Relaxed surfaces of BeZn3S4 (I-42m)

Miller indices refer to the conventional cell with roughly a = 5.2 Å, c = 10.4 Å. A slab's termination, or an adsorbate's site, needn't be the most stable one. Unless it was free, the lattice is the bulk crystal's, which may come from another functional.

A (110) slab (3 Be, 12 S and 9 Zn atoms), relaxed in r2SCAN with the first 8 atoms held:
24
Lattice="6.4278 0 0 -2.1186 6.0686 0 0 0 23.3709" pbc="T T F"
Be 0 0 10.691
S -0.004 2.129 10.691
Zn 2.155 3.034 10.691
S 2.298 5.371 10.691
S -1.111 5.353 12.425
Zn 3.214 0 12.552
Zn -1.059 3.034 12.552
S 3.163 2.319 12.679
S 0.126 2.366 6.848
S 2.117 5.169 6.848
Zn 6.159 0.191 7.36
Be 1.894 3.219 7.396
S 3.182 2.305 8.706
Zn -1.023 3.022 8.752
Zn 1.119 6.038 8.752
S -1.082 5.332 8.994
S 0.149 2.32 14.416
S 2.168 5.163 14.416
Be 2.167 3.025 14.469
Zn -2.092 6.05 14.472
Zn 2.921 0.18 15.864
Zn 5.102 3.251 15.864
S 3.074 2.382 16.239
S -1.157 5.386 16.491

A (102) slab (6 Be, 24 S and 18 Zn atoms), relaxed in r2SCAN:
48
Lattice="5.2629 0 0 0 14.8547 0 0 0 23.456" pbc="T T F"
S 1.324 3.741 6.86
S 1.386 7.601 6.959
S 1.434 10.994 6.981
S 1.142 14.827 7.087
Zn 2.343 1.834 7.501
Zn 2.351 5.64 7.477
Be 2.356 9.283 7.539
Zn 2.345 12.979 7.51
Zn 0.102 3.715 8.825
Zn 0.067 11.139 8.837
S 4.112 1.747 8.949
Zn 0.073 7.439 8.863
S 3.915 9.295 8.864
Be 0.059 14.845 8.875
S 4.094 13.104 8.956
S 3.96 5.561 9.082
S 1.294 0.005 10.663
Zn 2.711 1.853 10.829
S 1.467 3.821 10.754
Be 2.706 5.559 10.829
S 1.471 7.302 10.781
Zn 2.696 12.981 10.849
Zn 2.689 9.284 10.855
S 1.269 11.122 10.879
Zn 0.064 3.708 12.607
S 3.9 5.566 12.577
Zn 0.057 7.404 12.601
Be 0.074 11.129 12.627
Zn 0.08 14.835 12.627
S 4.102 9.386 12.675
S 4.099 12.867 12.702
S 3.926 1.828 12.793
S 1.328 11.127 14.374
S 1.48 0.086 14.507
S 1.463 3.584 14.5
Be 2.69 1.843 14.581
Zn 2.698 5.549 14.619
S 1.283 7.393 14.592
Zn 2.705 9.249 14.593
Zn 2.733 12.974 14.631
Zn 4.977 3.709 15.946
Be 4.988 7.405 15.917
Zn 4.975 0 15.955
Zn 4.983 11.048 15.979
S 3.773 1.861 16.369
S 4.066 5.694 16.475
S 4.017 9.088 16.497
S 3.955 12.947 16.596
